Relaxed structures from a DFT study of a regular O atom near the interface of amorphous HfO2 on amorphous InGa3Zn2O8

They can include metastable forms and reference structures, such as a clean host or a free molecule. Learned potentials proposed many of the starting structures, and made any amorphous part.

A reaction's end (Ga30HHf40In10O160Zn20, charge +1), relaxed in r2SCAN:
261
Lattice="11 0 0 0 11 0 0 0 25.96" pbc="T T T"
Ga 0.908 4.826 0.2
O 0.669 1.312 0.35
Ga 1.845 9.336 0.546
O 4.304 10.978 0.649
O 4.547 5.728 0.731
O 0.611 7.995 0.794
O 10.307 5.809 0.944
O 3.49 8.45 0.903
Zn 4.788 1.876 0.99
In 9.752 2.438 1.082
O 7.716 9.948 1.33
Zn 7.303 0.844 1.728
O 1.865 5.485 1.69
O 7.204 5.862 1.713
Zn 7.106 7.96 1.794
In 9.803 9.813 1.835
O 1.047 10.344 1.921
Ga 1.417 1.282 2.113
O 6.236 2.613 2.139
Zn 5.733 4.57 2.088
Ga 4.521 9.769 2.092
O 3.172 2.015 2.173
Ga 0.532 6.755 2.272
O 9.074 7.77 2.328
O 0.599 3.02 2.361
O 9.352 0.862 2.463
O 8.903 3.712 2.546
Ga 8.915 5.597 2.536
In 3.488 6.763 2.459
Zn 2.665 3.827 2.705
O 5.247 8.074 2.861
O 5.782 0.052 2.984
O 1.723 7.85 3.158
O 4.262 4.906 3.383
O 3.352 10.161 3.468
Zn 7.566 2.859 3.633
O 10.606 5.781 3.558
Zn 4.065 1.003 3.705
Ga 1.513 9.66 3.725
Ga 0.183 4.053 3.873
O 1.175 0.754 4.046
O 10.31 9.644 3.987
O 8.185 6.046 4.29
In 10.084 0.8 4.5
In 9.068 7.948 4.487
Ga 6.749 10.649 4.479
O 1.914 4.255 4.557
Ga 5.452 7.887 4.718
O 7.109 8.884 4.691
O 8.014 0.986 4.931
O 3.473 6.907 4.882
O 10.236 2.967 5.019
O 6.611 3.555 5.106
Ga 3.471 5.058 5.161
O 3.691 1.974 5.26
Ga 7.211 5.193 5.549
O 1.622 9.341 5.59
O 5.891 6.44 5.723
O 5.867 0.24 5.984
In 1.9 1.26 5.995
Ga 2.757 8.043 6.12
Zn 5.06 2.908 6.171
O 4.571 8.707 6.35
O 10.802 0.34 6.548
O 9.733 7.91 6.454
Zn 0.005 9.333 6.666
Ga 7.439 1.132 6.764
Ga 10.422 3.412 6.789
O 4.07 4.537 6.841
Ga 4.728 10.399 7.126
O 1.046 2.675 7.278
O 7.911 5.206 7.283
O 10.503 5.158 7.291
O 3.017 0.043 7.393
Zn 5.645 7.237 7.419
O 6.287 2.328 7.589
O 9.067 2.33 7.561
Ga 9.082 6.64 7.618
O 2.004 7.471 7.701
O 8.286 10.768 7.777
Ga 9.904 0.635 8.198
Zn 0.903 5.914 8.237
O 7.386 7.672 8.227
O 5.745 10.436 8.65
In 7.664 3.618 8.678
O 0.347 9.855 8.662
Ga 4.196 4.693 8.764
O 4.518 6.685 8.89
Ga 7.41 9.441 8.854
Ga 2.161 10.367 8.884
Zn 1.762 2.679 8.978
Zn 5.429 1.579 9.217
O 3.746 2.906 9.163
O 10.164 6.93 9.205
Ga 2.814 7.432 9.437
O 5.987 4.645 9.579
O 2.341 5.517 9.571
O 3.422 9.211 9.571
O 1.906 0.805 9.959
O 9.873 1.037 10.03
Ga 10.667 8.706 9.998
O 7.15 2.087 10.11
O 8.897 9.361 10.137
In 6.28 6.647 10.206
O 8.837 4.189 10.456
O 6.359 8.821 10.486
O 1.294 7.889 10.608
O 1.12 3.205 10.705
Ga 9.522 5.912 10.681
Ga 4.83 9.931 10.665
O 4.774 0.753 10.82
Ga 8.274 0.944 11.012
Zn 0.45 0.424 11.109
In 3.233 2.055 11.217
O 8.112 6.885 11.199
Ga 1.823 4.886 11.345
Zn 7.242 3.496 11.597
O 10.976 5.385 11.648
O 3.471 4.071 11.722
Ga 7.887 8.825 11.682
In 10.279 3.188 11.914
O 5.087 6.631 11.929
O 0.003 9.619 11.897
O 7.556 10.698 12.157
O 4.443 9.404 12.386
O 8.327 2.079 12.538
Ga 1.06 8.068 12.507
Ga 4.714 5.016 12.596
O 10.888 1.286 12.746
O 2.068 6.358 12.814
O 2.679 1.028 12.936
O 6.128 3.929 13.024
Zn 5.621 8.081 13.17
O 1.111 3.664 13.324
O 10.531 7.395 13.434
O 7.524 8.286 13.386
Zn 10.242 10.512 13.435
Zn 3.342 10.282 13.577
O 9.489 4.354 13.659
Hf 0.19 5.487 13.845
Hf 7.188 0.82 14.019
O 2.005 8.672 14.074
Hf 1.422 1.886 14.181
H 9.986 2.321 14.263
O 4.264 5.191 14.442
Zn 8.888 7.485 14.477
Hf 3.114 6.917 14.671
O 8.754 10.689 14.651
O 5.41 1.863 14.8
O 4.877 7.899 14.955
O 10.466 2.429 15.109
Hf 5.651 3.878 15.099
O 0.399 0.055 15.199
O 6.108 10.488 15.244
O 1.626 5.687 15.316
O 8.031 2.1 15.382
O 3.093 10.699 15.454
O 7.225 5.004 15.586
O 2.478 2.611 15.672
Hf 9.056 4.063 15.72
O 10.101 5.822 15.666
Hf 9.605 0.79 16.117
O 7.997 7.809 16.153
Hf 1.474 9.517 16.154
Hf 4.689 0.606 16.305
Hf 6.172 8.722 16.366
O 2.615 7.695 16.563
O 10.948 8.1 16.699
Hf 0.711 6.215 17.046
O 0.117 3.901 17.062
O 5.365 3.904 17.087
Hf 1.97 3.093 17.477
O 4.785 9.763 17.537
O 10.024 10.351 17.494
O 5.469 7.175 17.572
O 6.098 1.141 17.686
O 8.487 4.285 17.655
Hf 6.84 5.584 17.782
Hf 9.1 8.442 17.787
O 3.592 1.775 17.926
O 9.488 1.819 17.869
O 2.149 10.029 17.901
O 2.296 5.017 18.002
O 7.411 9.602 17.956
Hf 3.642 8.1 18.385
O 1.054 1.601 18.535
O 8.211 6.799 18.701
Hf 5.367 2.782 18.834
O 10.764 5.733 18.848
Hf 10.065 3.617 18.85
O 1.663 7.555 19.018
Hf 10.238 0.425 19.215
Hf 6.605 10.992 19.336
Hf 2.77 0.404 19.358
O 6.121 4.735 19.421
O 10.13 8.386 19.566
O 3.856 6.489 19.696
O 7.04 2.086 19.842
Hf 1.816 5.669 19.93
O 4.752 0.908 20.019
O 3.465 9.431 20.027
O 0.884 3.826 20.131
O 8.518 10.796 20.142
O 8.893 4.484 20.231
O 0.867 10.715 20.212
O 9.961 2.074 20.44
O 4.232 3.413 20.418
Hf 9.468 6.448 20.431
Hf 0.917 8.729 20.573
O 6.258 9.756 20.981
O 2.431 1.575 21.094
Hf 4.771 5.311 21.16
Hf 7.678 3.267 21.34
O 0.416 6.723 21.28
O 8.117 7.663 21.335
Hf 0.642 2.316 21.509
O 2.689 5.548 21.747
Hf 8.207 9.603 21.845
Hf 4.449 9.018 21.854
Hf 4.267 1.99 22.01
O 6.66 4.887 21.982
O 5.356 7.16 22.015
O 10.35 9.43 21.969
O 2.349 8.389 22.086
O 9.147 5.641 22.433
O 6.274 2.123 22.511
O 4.263 10.936 22.509
O 4.284 3.955 22.894
Hf 7.283 6.651 22.949
O 8.744 2.796 22.979
O 0.514 3.497 23.087
Hf 1.687 6.73 23.088
O 0.491 0.932 23.195
O 7.294 8.678 23.513
O 8.757 10.741 23.514
Hf 10.756 10.147 23.781
Hf 9.676 4.391 23.908
O 3.207 1.693 24.002
O 0.39 8.181 23.966
O 4.322 8.897 24.005
Hf 7.136 2.174 24.424
O 3.158 6.343 24.396
O 0.361 5.769 24.511
O 5.847 5.941 24.471
Hf 3.96 10.835 24.546
Hf 1.306 2.178 24.647
O 6.106 0.277 24.673
O 8.558 6.479 24.707
Hf 4.188 4.464 24.782
O 1.937 10.264 24.93
O 8.07 3.886 25.111
Hf 7.55 9.952 25.164
O 5.452 2.975 25.398
Hf 10.243 7.338 25.399
Hf 4.685 7.439 25.366
O 10.72 3.474 25.514
O 2.371 3.811 25.462
O 9.665 9.393 25.532
Zn 7.243 5.461 25.823
O 8.235 1.233 25.887
O 6.343 8.366 25.957

A reaction's end (Ga30HHf40In10O160Zn20, charge +1), relaxed in r2SCAN:
261
Lattice="11 0 0 0 11 0 0 0 25.96" pbc="T T T"
O 6.337 8.351 0
Ga 0.899 4.814 0.213
O 0.648 1.295 0.362
Ga 1.84 9.32 0.553
O 4.536 5.716 0.732
O 4.298 10.97 0.653
O 0.62 7.968 0.783
O 3.488 8.44 0.906
Zn 4.777 1.869 0.999
O 10.296 5.799 0.951
In 9.731 2.433 1.086
O 7.707 9.933 1.338
Zn 7.291 0.834 1.731
O 1.857 5.478 1.7
O 7.2 5.858 1.716
Zn 7.103 7.953 1.799
In 9.795 9.811 1.839
O 1.037 10.33 1.924
Ga 1.405 1.278 2.116
O 6.231 2.61 2.143
Zn 5.728 4.564 2.093
Ga 4.518 9.762 2.093
O 3.163 2.006 2.175
Ga 0.524 6.751 2.276
O 9.078 7.765 2.332
O 0.59 3.018 2.364
O 9.341 0.857 2.467
Ga 8.91 5.593 2.545
In 3.479 6.757 2.464
O 8.899 3.709 2.559
Zn 2.656 3.818 2.708
O 5.244 8.069 2.858
O 5.776 0.05 2.983
O 1.713 7.849 3.159
O 4.254 4.897 3.381
O 3.349 10.154 3.469
Zn 7.557 2.857 3.639
O 10.602 5.778 3.566
Zn 4.051 0.995 3.712
Ga 1.507 9.661 3.726
Ga 0.176 4.049 3.876
O 1.176 0.757 4.046
O 10.302 9.649 3.991
O 8.18 6.051 4.298
In 10.085 0.803 4.499
In 9.064 7.952 4.491
Ga 6.75 10.66 4.477
O 1.907 4.238 4.565
Ga 5.454 7.894 4.71
O 7.108 8.895 4.689
O 8.017 0.996 4.929
O 3.464 6.897 4.874
O 10.239 2.965 5.03
O 6.607 3.563 5.108
Ga 3.463 5.05 5.159
O 3.686 1.981 5.26
Ga 7.206 5.199 5.56
O 1.614 9.341 5.585
O 5.89 6.452 5.721
O 5.866 0.266 5.971
In 1.887 1.298 6.003
Ga 2.745 8.038 6.102
Zn 5.06 2.91 6.171
O 4.557 8.717 6.322
O 10.808 0.359 6.543
O 9.721 7.928 6.461
Zn 0.004 9.348 6.664
Ga 7.458 1.147 6.763
Ga 10.411 3.422 6.799
O 4.074 4.543 6.835
Ga 4.711 10.412 7.09
O 1.031 2.692 7.312
O 7.901 5.213 7.297
O 10.491 5.173 7.282
O 3.008 0.064 7.387
Zn 5.625 7.261 7.407
O 6.3 2.342 7.585
O 9.069 2.337 7.582
Ga 9.082 6.645 7.617
O 1.991 7.477 7.684
O 8.304 10.789 7.785
Ga 9.933 0.641 8.214
Zn 0.883 5.931 8.24
O 7.374 7.679 8.227
O 5.752 10.426 8.593
In 7.662 3.629 8.708
O 0.342 9.897 8.656
Ga 4.188 4.705 8.757
Ga 7.41 9.456 8.835
O 4.507 6.696 8.877
Ga 2.16 10.408 8.893
Zn 1.713 2.722 9.028
O 3.726 2.919 9.136
Zn 5.473 1.523 9.164
O 10.155 6.947 9.204
Ga 2.803 7.445 9.413
O 3.417 9.225 9.545
O 5.969 4.654 9.584
O 2.317 5.53 9.566
O 1.921 0.841 9.982
Ga 10.667 8.747 9.997
O 9.908 1.055 10.056
O 7.147 2.081 10.119
O 8.894 9.4 10.132
In 6.309 6.669 10.16
O 8.796 4.201 10.494
O 6.367 8.854 10.472
O 1.293 7.915 10.579
Ga 9.507 5.913 10.676
Ga 4.815 9.912 10.659
O 4.804 0.728 10.756
O 1.073 3.233 10.763
Ga 8.289 0.937 10.986
In 3.333 2.094 11.15
Zn 0.487 0.525 11.184
O 8.118 6.922 11.188
Ga 1.793 4.931 11.358
Zn 7.207 3.469 11.649
O 3.45 4.113 11.692
O 10.947 5.428 11.674
Ga 7.882 8.852 11.673
O 0.043 9.677 11.849
O 5.142 6.646 11.887
In 10.275 3.169 12.019
O 7.59 10.728 12.185
O 4.416 9.377 12.368
O 8.399 2.081 12.506
Ga 4.759 5.028 12.525
Ga 1.102 8.13 12.476
O 2.027 6.416 12.792
O 2.897 1.122 12.922
O 0.076 1.348 12.92
O 6.017 3.818 13.068
Zn 5.623 8.079 13.162
O 1.137 3.802 13.397
O 7.518 8.319 13.374
O 10.56 7.521 13.452
Zn 10.351 10.489 13.46
O 9.478 4.372 13.628
Zn 3.399 10.336 13.576
Hf 0.123 5.59 13.856
Hf 7.392 0.852 14.042
O 2.085 8.709 14.042
Hf 1.698 2.099 14.137
O 4.158 5.274 14.293
Zn 8.957 7.742 14.49
Hf 3.093 6.943 14.631
O 8.851 10.722 14.707
O 5.703 1.844 14.896
O 4.863 7.907 14.942
O 0.327 10.644 15.142
Hf 5.173 3.774 15.171
O 6.184 10.444 15.229
O 8.518 2.201 15.289
O 1.572 5.739 15.311
O 3.071 10.862 15.427
O 3.154 2.902 15.476
Hf 8.63 4.272 15.503
O 6.843 5.038 15.557
O 10.014 5.833 15.644
O 0.622 2.044 15.867
Hf 9.921 0.86 16.094
O 8.023 7.855 16.141
Hf 1.565 9.473 16.125
Hf 4.792 0.536 16.293
H 0.007 3.399 16.316
Hf 6.171 8.688 16.341
O 2.628 7.642 16.574
O 10.946 8.123 16.724
Hf 0.693 6.275 17.048
O 0.14 4.041 17.053
O 5.29 3.883 17.167
Hf 2.06 2.957 17.271
O 8.453 4.303 17.523
O 4.745 9.726 17.451
O 9.915 10.408 17.536
O 5.452 7.153 17.578
O 6.109 1.117 17.726
Hf 6.769 5.556 17.83
Hf 9.066 8.477 17.807
O 3.596 1.71 17.873
O 9.611 1.873 17.872
O 2.131 10.044 17.906
O 2.264 4.816 18.027
O 7.33 9.542 18.027
Hf 3.646 8.066 18.396
O 1.139 1.699 18.627
O 8.18 6.793 18.688
O 10.743 5.718 18.82
Hf 5.336 2.745 18.877
Hf 10.025 3.65 18.852
O 1.653 7.494 18.982
Hf 10.207 0.461 19.242
Hf 2.733 0.417 19.361
Hf 6.602 10.972 19.376
O 6.082 4.707 19.465
O 10.119 8.356 19.565
O 3.84 6.439 19.677
O 7.027 2.069 19.87
Hf 1.804 5.607 19.91
O 4.721 0.893 20.024
O 3.464 9.396 20.017
O 8.787 4.493 20.145
O 0.838 10.701 20.195
O 8.514 10.78 20.163
O 0.729 3.89 20.259
O 4.192 3.385 20.442
Hf 9.45 6.433 20.412
O 9.893 2.096 20.469
Hf 0.906 8.703 20.551
O 6.252 9.747 21.021
O 2.398 1.567 21.14
Hf 4.75 5.282 21.177
O 0.403 6.716 21.264
O 8.116 7.637 21.344
Hf 7.686 3.246 21.363
Hf 0.605 2.318 21.529
O 2.668 5.527 21.736
Hf 4.432 9.001 21.86
Hf 8.208 9.577 21.866
Hf 4.237 1.976 22.036
O 6.639 4.855 22.004
O 5.345 7.141 22.01
O 10.351 9.414 21.967
O 2.333 8.372 22.077
O 9.13 5.563 22.39
O 6.258 2.114 22.52
O 4.237 10.919 22.515
O 4.26 3.943 22.911
Hf 7.274 6.615 22.942
O 8.73 2.77 23.014
O 0.503 3.476 23.125
Hf 1.67 6.709 23.076
O 0.469 0.918 23.217
O 7.308 8.641 23.531
O 8.754 10.717 23.523
Hf 10.753 10.127 23.785
Hf 9.66 4.382 23.93
O 3.197 1.677 24.024
O 0.378 8.158 23.965
O 4.314 8.88 24.006
Hf 7.12 2.158 24.435
O 3.151 6.331 24.387
O 0.354 5.753 24.516
O 5.845 5.929 24.477
Hf 3.948 10.817 24.554
O 6.095 0.255 24.67
Hf 1.292 2.162 24.661
O 8.577 6.415 24.677
Hf 4.171 4.452 24.8
O 1.927 10.245 24.936
O 8.064 3.856 25.148
Hf 7.542 9.937 25.172
O 5.438 2.962 25.406
Hf 10.237 7.323 25.402
Hf 4.679 7.425 25.366
O 10.71 3.464 25.531
O 2.361 3.796 25.482
O 9.659 9.371 25.541
Zn 7.238 5.445 25.827
O 8.219 1.204 25.892

A reaction's end (Ga30HHf40In10O160Zn20, charge +1), relaxed in r2SCAN:
261
Lattice="11 0 0 0 11 0 0 0 25.96" pbc="T T T"
O 6.299 8.364 0.003
Ga 0.871 4.821 0.207
O 0.636 1.317 0.377
Ga 1.815 9.342 0.553
O 4.521 5.719 0.733
O 4.279 10.974 0.659
O 0.534 8.04 0.822
O 3.453 8.441 0.909
Zn 4.769 1.873 0.991
O 10.277 5.813 0.956
In 9.733 2.426 1.092
O 7.695 9.947 1.32
Zn 7.281 0.838 1.715
O 1.836 5.495 1.687
O 7.182 5.85 1.713
Zn 7.082 7.956 1.788
In 9.788 9.802 1.824
O 1.041 10.354 1.938
Ga 1.405 1.285 2.128
O 6.221 2.609 2.139
Zn 5.711 4.561 2.085
Ga 4.5 9.762 2.093
O 3.159 2.015 2.181
Ga 0.51 6.764 2.274
O 9.038 7.772 2.331
O 0.592 3.028 2.375
O 9.337 0.848 2.466
Ga 8.897 5.596 2.532
In 3.468 6.756 2.462
O 8.898 3.71 2.557
Zn 2.638 3.828 2.708
O 5.231 8.068 2.857
O 5.768 0.047 2.982
O 1.709 7.848 3.162
O 4.242 4.895 3.382
O 3.345 10.152 3.483
Zn 7.55 2.854 3.625
O 10.59 5.79 3.566
Zn 4.051 0.997 3.707
Ga 1.503 9.657 3.732
Ga 0.166 4.061 3.881
O 10.304 9.637 3.986
O 1.171 0.755 4.062
O 8.172 6.046 4.289
In 10.081 0.793 4.497
In 9.058 7.946 4.486
Ga 6.743 10.645 4.469
O 1.897 4.255 4.574
Ga 5.445 7.878 4.71
O 7.098 8.88 4.695
O 8.013 0.976 4.929
O 3.467 6.896 4.878
O 10.241 2.959 5.029
O 6.608 3.55 5.104
Ga 3.462 5.048 5.165
O 3.681 1.973 5.262
Ga 7.206 5.188 5.546
O 1.617 9.332 5.597
O 5.883 6.431 5.719
O 5.864 0.242 5.975
In 1.894 1.266 6.011
Ga 2.751 8.031 6.114
Zn 5.059 2.901 6.161
O 4.566 8.697 6.341
O 9.726 7.912 6.457
O 10.804 0.339 6.553
Zn 0.003 9.334 6.67
Ga 7.444 1.123 6.756
Ga 10.431 3.403 6.796
O 4.071 4.526 6.846
Ga 4.727 10.389 7.108
O 1.041 2.662 7.325
O 7.916 5.202 7.278
O 10.513 5.153 7.285
O 3.026 0.046 7.398
Zn 5.646 7.239 7.409
O 6.294 2.328 7.576
O 9.072 2.325 7.564
Ga 9.103 6.625 7.61
O 2.026 7.441 7.701
O 8.297 10.771 7.782
Ga 9.915 0.641 8.204
Zn 0.922 5.894 8.235
O 7.388 7.657 8.235
O 5.755 10.408 8.622
In 7.676 3.613 8.667
O 0.382 9.844 8.659
Ga 4.206 4.675 8.768
Ga 7.43 9.434 8.843
O 4.535 6.664 8.886
Ga 2.185 10.368 8.895
Zn 1.751 2.674 9.032
Zn 5.444 1.544 9.175
O 3.751 2.89 9.171
O 10.192 6.914 9.199
Ga 2.839 7.41 9.432
O 6.002 4.632 9.604
O 2.351 5.484 9.58
O 3.442 9.196 9.567
O 1.935 0.798 9.986
O 9.897 1.033 10.042
Ga 10.71 8.697 9.992
O 7.157 2.063 10.083
O 8.94 9.348 10.111
In 6.314 6.66 10.185
O 8.859 4.165 10.439
O 6.414 8.848 10.491
O 1.327 7.85 10.597
Ga 9.538 5.88 10.652
Ga 4.85 9.91 10.656
O 4.826 0.731 10.789
O 1.117 3.177 10.781
Ga 8.285 0.946 11.003
Zn 0.468 0.449 11.138
In 3.303 2.029 11.216
O 8.142 6.871 11.183
Ga 1.833 4.861 11.364
Zn 7.189 3.49 11.535
O 3.5 4.06 11.72
O 10.966 5.36 11.677
Ga 7.963 8.823 11.664
O 5.06 6.716 11.873
O 0.066 9.616 11.855
In 10.245 3.142 11.989
O 7.693 10.695 12.209
O 4.476 9.393 12.376
O 8.321 2.119 12.498
Ga 4.712 5.095 12.528
Ga 1.132 8.073 12.485
O 10.963 1.305 12.822
O 2.084 6.352 12.832
O 2.824 0.988 12.95
O 6.21 4.15 12.97
Zn 5.713 8.122 13.137
O 1.248 3.725 13.415
O 10.587 7.449 13.433
O 7.6 8.282 13.363
Zn 10.337 10.419 13.457
Zn 3.476 10.28 13.645
O 9.648 4.243 13.754
Hf 0.198 5.531 13.812
Hf 7.408 0.824 14.075
Hf 1.528 1.918 14.124
O 2.1 8.659 14.058
O 4.27 5.277 14.391
Zn 8.937 7.545 14.52
O 5.722 2.045 14.695
Hf 3.26 7.056 14.677
O 8.897 10.673 14.739
O 4.956 8.011 14.933
Hf 5.734 4.038 15.036
O 0.507 10.778 15.04
H 2.306 4.718 15.109
O 8.48 2.146 15.328
O 1.776 5.505 15.343
O 6.11 10.632 15.275
O 2.996 2.531 15.516
O 3.269 10.627 15.54
O 7.335 5.071 15.576
O 10.179 5.91 15.606
O 0.397 2.143 15.808
Hf 9.129 4.091 15.785
Hf 9.919 0.826 16.125
Hf 4.606 1.015 16.113
O 7.986 7.887 16.149
Hf 1.525 9.456 16.168
Hf 6.205 8.89 16.449
O 2.683 7.632 16.551
O 0.009 8.059 16.716
O 5.411 3.912 17.017
O 10.963 4.081 17.075
Hf 0.691 6.147 17.142
Hf 1.808 2.925 17.213
O 5.478 7.169 17.495
O 10.187 10.351 17.5
O 5.945 1.184 17.614
O 8.438 4.259 17.691
Hf 6.845 5.617 17.801
Hf 9.161 8.473 17.754
O 3.49 1.833 17.899
O 9.493 1.79 17.905
O 7.532 9.712 17.888
O 2.189 10.024 17.903
O 2.191 4.801 18.005
O 4.973 9.676 17.951
Hf 3.686 8.06 18.427
O 1.028 1.683 18.582
O 8.232 6.836 18.675
Hf 5.283 2.823 18.807
Hf 10.02 3.61 18.901
O 10.739 5.758 18.887
O 1.661 7.467 18.967
Hf 6.427 10.93 19.239
Hf 2.693 0.444 19.343
Hf 10.103 0.384 19.27
O 6.066 4.759 19.406
O 10.146 8.413 19.553
O 3.849 6.442 19.669
O 6.927 2.079 19.793
Hf 1.8 5.593 19.943
O 4.641 0.909 19.997
O 3.271 9.378 20.095
O 8.379 10.784 20.128
O 0.801 10.734 20.197
O 0.728 3.873 20.276
O 8.838 4.507 20.251
O 4.185 3.424 20.428
O 9.863 2.057 20.472
Hf 9.458 6.479 20.456
Hf 0.981 8.73 20.526
O 6.152 9.732 20.942
O 2.365 1.59 21.125
Hf 4.757 5.3 21.182
Hf 7.624 3.22 21.305
O 0.421 6.745 21.26
O 8.056 7.664 21.312
Hf 0.564 2.285 21.539
O 2.672 5.56 21.751
Hf 8.118 9.607 21.819
Hf 4.382 9.018 21.875
O 10.281 9.439 21.938
Hf 4.211 1.99 22.008
O 6.651 4.873 21.975
O 5.305 7.155 22.017
O 2.291 8.4 22.153
O 6.233 2.112 22.498
O 9.149 5.692 22.457
O 4.22 10.94 22.516
O 4.257 3.952 22.901
Hf 7.246 6.651 22.95
O 8.708 2.796 22.954
O 0.48 3.475 23.121
Hf 1.635 6.728 23.093
O 0.431 0.92 23.224
O 7.217 8.677 23.495
O 8.682 10.739 23.492
Hf 10.677 10.13 23.747
Hf 9.649 4.376 23.892
O 3.17 1.697 24.012
O 0.331 8.174 23.966
O 4.286 8.902 24.017
Hf 7.105 2.176 24.413
O 3.113 6.338 24.405
O 0.319 5.767 24.525
O 5.804 5.94 24.464
Hf 3.923 10.841 24.556
O 6.071 0.285 24.682
Hf 1.27 2.164 24.665
O 8.496 6.521 24.723
Hf 4.148 4.458 24.791
O 1.916 10.271 24.945
O 8.027 3.903 25.075
Hf 7.502 9.94 25.154
O 5.423 2.975 25.401
Hf 10.195 7.336 25.404
Hf 4.643 7.434 25.363
O 10.675 3.475 25.524
O 2.333 3.803 25.477
O 9.608 9.392 25.509
Zn 7.203 5.463 25.818
O 8.208 1.254 25.885
